Relaxed point defects in Zr2RhB5 (R-3m)

Each is one defect in a periodic cell, named by the atoms that it adds and removes. Nearby atoms may have rearranged, and its site needn't be the most stable one. Unless it was free, the lattice is the bulk crystal's, which may come from another functional.

One Zr vacancy (B70Rh14Zr27), relaxed in r2SCAN:
111
Lattice="6.3485 5.4979 0 -7.9356 2.749 0 -15.8712 -12.8285 18.8391" pbc="T T T"
Zr -7.936 2.75 1.736
Zr -3.173 -0.002 1.756
Zr -1.588 2.747 1.756
Zr 1.584 2.749 1.756
Zr -4.763 2.751 1.756
Zr -3.172 5.499 1.756
Zr 0.001 5.502 1.756
B -3.17 -1.831 3.531
B -4.761 -0.916 3.537
B -1.574 -0.91 3.515
B -7.935 0.933 3.521
B -4.765 0.921 3.531
B -1.574 0.908 3.521
B -6.361 1.842 3.514
B -3.17 1.829 3.527
B -0.002 1.818 3.515
B -6.364 3.659 3.521
B -3.175 3.666 3.542
B -0.002 3.662 3.531
B -4.768 4.581 3.527
B -1.586 4.588 3.527
Zr -4.78 -2.786 5.33
Zr -9.507 0.039 5.33
Zr -6.372 0.036 5.33
Zr -3.132 0.004 5.329
Zr -4.801 2.744 5.329
Zr -1.562 2.718 5.329
Rh -7.935 2.748 6.227
B -9.523 -1.831 7.02
B -11.101 -0.918 7.014
B -7.942 -0.923 7.014
B -4.761 -0.916 6.978
B -3.177 1.842 7.015
B -6.345 -1.822 7.05
B -3.185 -1.834 7.052
B -4.754 0.909 7.051
B -6.353 -3.613 7.188
B -12.648 -1.802 7.227
B -1.631 -0.945 7.187
B -7.933 0.858 7.228
B -1.638 0.944 7.226
B -6.301 1.809 7.189
Rh -11.1 -2.743 8.345
Rh -7.947 -2.744 8.344
Rh -4.771 -2.735 8.342
Rh -9.523 -0.01 8.345
Rh -6.33 0 8.342
Rh -3.182 -0.013 8.341
Rh -14.278 -4.605 10.47
Rh -11.086 -4.582 10.492
Rh -7.958 -4.574 10.47
Rh -3.189 -1.852 10.492
Rh -12.678 -1.815 10.47
Rh -9.521 -1.831 10.5
Rh -6.36 -1.808 10.493
B -15.872 -5.494 11.732
B -12.689 -5.49 11.729
B -9.52 -5.507 11.731
B -15.873 -3.671 11.747
B -12.688 -3.663 11.746
B -6.353 -3.659 11.747
B -11.111 -2.751 11.735
B -7.933 -2.751 11.734
B -14.284 -2.749 11.686
B -4.771 -2.746 11.73
B -14.285 -6.406 11.774
B -11.108 -6.414 11.77
B -9.516 -3.668 11.776
B -11.116 -0.92 11.773
Zr -15.871 -7.33 13.485
Zr -12.699 -7.33 13.487
Zr -9.524 -7.332 13.487
Zr -14.28 -4.576 13.481
Zr -11.106 -4.581 13.487
Zr -7.933 -4.587 13.481
Zr -12.702 -1.832 13.48
B -15.87 -9.163 15.28
B -12.697 -9.161 15.281
B -17.459 -8.247 15.276
B -14.283 -8.247 15.274
B -11.11 -8.247 15.274
B -17.459 -6.414 15.28
B -14.284 -6.412 15.281
B -11.11 -6.414 15.282
B -15.871 -5.498 15.275
B -12.697 -5.496 15.274
B -9.521 -5.498 15.274
B -15.872 -3.665 15.28
B -12.696 -3.665 15.279
B -14.284 -2.749 15.274
Zr -17.459 -10.077 17.054
Zr -14.283 -10.079 17.053
Zr -19.046 -7.331 17.053
Zr -15.871 -7.331 17.053
Zr -12.698 -7.33 17.054
Zr -9.522 -7.33 17.057
Zr -14.283 -4.581 17.054
B -17.459 -11.909 18.824
B -19.046 -10.995 18.823
B -15.87 -10.994 18.821
B -22.218 -9.163 18.824
B -19.046 -9.162 18.824
B -15.871 -9.162 18.826
B -12.698 -9.162 18.826
B -20.632 -8.247 18.823
B -17.459 -8.247 18.824
B -14.284 -8.247 18.82
B -11.112 -8.246 18.821
B -17.46 -6.415 18.824
B -14.284 -6.414 18.825
B -15.871 -5.5 18.822
